Relaxed point defects in ZnCo2O4 (Fd-3m)

Each is one defect in a periodic cell, named by the atoms that it adds and removes. Nearby atoms may have rearranged, and its site needn't be the most stable one. Unless it was free, the lattice is the bulk crystal's, which may come from another functional.

One interstitial O atom (Co24O49Zn12), relaxed in r2SCAN with the lattice free:
85
Lattice="-4.0497 4.0076 -8.0799 -4.058 -8.1019 4.0008 4.1132 20.269 0.0837" pbc="T T T"
O -3.95 8.258 -6.216
Co -2.036 8.091 -6.062
O -2.064 10 -6.078
O -2.104 18.059 -6.105
O 0.174 20.347 -6.054
O -4.153 3.885 -5.959
Co -1.978 16.153 -6.012
Co 0.073 22.252 -5.969
Co -3.974 10.175 -5.948
O -1.884 14.255 -5.895
Zn -5.04 7.077 -5.099
Zn -0.955 11.145 -4.978
Zn -1.01 19.233 -4.967
O -4.105 2.104 -4.166
O -5.874 3.95 -4.148
Co -4.013 4.023 -4.065
Co -2.039 6.039 -4.075
O -1.913 7.953 -4.147
O -4.154 10.22 -4.057
O -0.059 14.259 -4.119
O -1.855 16.04 -4.11
O -6.25 0.15 -3.969
Co -5.994 2.066 -3.989
O -2.122 4.132 -3.958
O -3.941 5.926 -3.964
Co -1.977 14.142 -3.992
Co 0.039 16.18 -3.982
Co -4.022 12.135 -3.95
O -2.111 12.242 -3.868
O -3.884 14.031 -3.866
O 0.15 18.099 -3.867
Zn -7.073 -3.102 -3.066
Zn -3.034 0.949 -3.042
Zn -3.008 9.098 -2.999
O -3.931 4.133 -2.164
O -2.193 5.908 -2.216
Co -2.038 3.984 -2.056
O 0.134 8.22 -2.128
O -2.082 14.032 -2.09
O 0.164 16.306 -2.079
O 1.946 18.114 -2.063
Co -4.071 -2.053 -2.048
O -5.977 -1.925 -1.974
Co -4.051 6.033 -2.045
Co 0.041 10.117 -1.998
Co -1.973 12.131 -1.974
O -4.187 -0.154 -1.933
O -1.919 2.072 -1.925
O -4.124 7.944 -1.892
O -1.865 10.218 -1.874
O -0.057 12.026 -1.878
Co 2.072 16.217 -1.928
Zn -1.268 7.278 -1.256
Zn -0.947 15.154 -0.973
Zn 3.094 19.215 -0.935
O -0.438 5.692 -0.417
O -4.184 -1.939 -0.137
O -0.113 2.052 -0.117
O -1.954 3.817 -0.147
Co -0.067 3.968 -0.062
O -0.077 10.223 -0.088
O -1.846 12.012 -0.079
Co -4.055 -0.032 -0.028
Co -2.026 1.952 -0.018
Co -1.991 10.12 0.033
Co 0.056 12.128 0.032
O 2.17 16.105 -0.013
O -2.149 0.056 0.111
O -3.919 1.871 0.102
Co 2.063 14.183 0.077
O -2.124 8.228 0.151
O 1.962 12.27 0.158
O 0.162 14.027 0.154
O 0.352 6.53 0.369
Zn -2.943 5.066 1.014
Zn -3.065 -3.026 1.054
Zn 1.043 9.121 1.054
O -2.116 1.894 1.885
O 0.171 12.222 1.939
Co -2.006 -0.007 2.02
O -4.196 -4.285 2.051
Co 0.042 14.118 2.055
O -1.901 -1.899 2.17
O -1.846 6.218 2.173
O -0.074 8.055 2.263
